Relaxed surfaces of SnTeHf2Ir2 (P-4m2)

Miller indices refer to the conventional cell with roughly a = 4.4 Å, c = 6.3 Å. A slab's termination, or an adsorbate's site, needn't be the most stable one. Unless it was free, the lattice is the bulk crystal's, which may come from another functional.

A (112) slab (8 Hf, 8 Ir, 4 Sn and 4 Te atoms), relaxed in r2SCAN+rVV10:
24
Lattice="6.2982 0 0 0 8.8915 0 0 0 21.7239" pbc="T T F"
Sn 0.08 4.435 7.288
Te 0.121 8.84 7.334
Hf 3.188 0.005 7.615
Hf 3.177 4.38 7.638
Ir 4.688 2.181 7.653
Ir 4.654 6.66 7.742
Hf 6.267 2.186 9.688
Hf 6.251 6.664 9.707
Ir 1.594 8.853 9.73
Sn 3.11 2.194 9.802
Ir 1.581 4.44 9.782
Te 3.079 6.646 9.795
Te 6.228 4.414 11.929
Ir 4.731 6.621 11.942
Sn 6.259 8.866 11.922
Ir 4.743 2.207 11.994
Hf 3.102 4.396 12.017
Hf 3.118 8.875 12.036
Ir 1.505 4.4 13.982
Hf 0.039 2.164 14.109
Hf 0.028 6.681 14.086
Ir 1.539 8.879 14.071
Te 3.27 2.22 14.39
Sn 3.229 6.625 14.436

A (112) slab with C added as an adsorbate (1 C, 8 Hf, 8 Ir, 4 Sn and 4 Te atoms), relaxed in r2SCAN+rVV10 with the first 12 atoms held:
25
Lattice="6.2982 0 0 0 8.8915 0 0 0 21.7239" pbc="T T F"
Sn 0.08 4.435 6.038
Te 0.121 8.84 6.084
Hf 3.188 0.005 6.365
Ir 4.688 2.181 6.403
Hf 3.177 4.38 6.388
Ir 4.654 6.66 6.492
Hf 6.267 2.186 8.438
Ir 1.581 4.44 8.532
Te 3.079 6.646 8.545
Hf 6.251 6.664 8.457
Ir 1.594 8.853 8.48
Sn 3.11 2.194 8.552
Ir 4.748 2.199 10.721
Hf 3.11 4.403 10.726
Te 6.22 4.422 10.659
Ir 4.69 6.65 10.722
Sn 0.03 8.856 10.731
Hf 3.164 0.008 10.754
Ir 1.485 4.33 12.714
Ir 1.602 0.116 12.929
Hf 6.295 2.169 12.87
Hf 6.241 6.528 12.99
Te 3.223 2.253 13.073
Sn 3.235 6.359 13.321
C 1.395 7.603 14.088

A (112) slab with C added as an adsorbate (1 C, 8 Hf, 8 Ir, 4 Sn and 4 Te atoms), relaxed in r2SCAN+rVV10 with the first 12 atoms held:
25
Lattice="6.2982 0 0 0 8.8915 0 0 0 21.7239" pbc="T T F"
Sn 0.08 4.435 6.038
Te 0.121 8.84 6.084
Hf 3.188 0.005 6.365
Ir 4.688 2.181 6.403
Hf 3.177 4.38 6.388
Ir 4.654 6.66 6.492
Hf 6.267 2.186 8.438
Ir 1.581 4.44 8.532
Te 3.079 6.646 8.545
Hf 6.251 6.664 8.457
Ir 1.594 8.853 8.48
Sn 3.11 2.194 8.552
Ir 4.758 2.224 10.724
Te 6.249 4.426 10.699
Ir 4.712 6.615 10.681
Sn 6.279 8.862 10.698
Hf 3.092 4.386 10.769
Hf 3.179 8.886 10.755
Ir 1.505 4.415 12.767
Ir 1.806 0.026 12.917
Hf 6.114 6.75 12.943
Hf 6.206 2.089 12.951
Te 3.193 2.243 13.107
Sn 3.03 6.601 13.084
C 6.144 8.857 13.207
